Relaxed crystal structures

MnAs2S4 (C2/m), relaxed in r2SCAN+rVV10:
{"group": "C2/m", "cell": {"a": 12.731, "b": 3.573, "c": 14.499, "beta": 115.6}, "sites": [["Mn", "2a", 0, 0, 0], ["Mn", "2c", 0, 0, 0.5], ["As", "4i", 0.2434, 0, 0.3806], ["As", "4i", 0.3641, 0, 0.1245], ["S", "4i", 0.0042, 0, 0.1767], ["S", "4i", 0.1747, 0, 0.6781], ["S", "4i", 0.3426, 0, 0.9613], ["S", "4i", 0.3865, 0, 0.5433]]}

MnAs2Se4 (C2/m), relaxed in r2SCAN+rVV10:
{"group": "C2/m", "cell": {"a": 13.153, "b": 3.76, "c": 14.966, "beta": 116.3}, "sites": [["Mn", "2a", 0, 0, 0], ["Mn", "2c", 0, 0, 0.5], ["As", "4i", 0.2404, 0, 0.3822], ["As", "4i", 0.3633, 0, 0.1249], ["Se", "4i", 0.0092, 0, 0.1799], ["Se", "4i", 0.1782, 0, 0.6812], ["Se", "4i", 0.3382, 0, 0.9551], ["Se", "4i", 0.3917, 0, 0.5516]]}
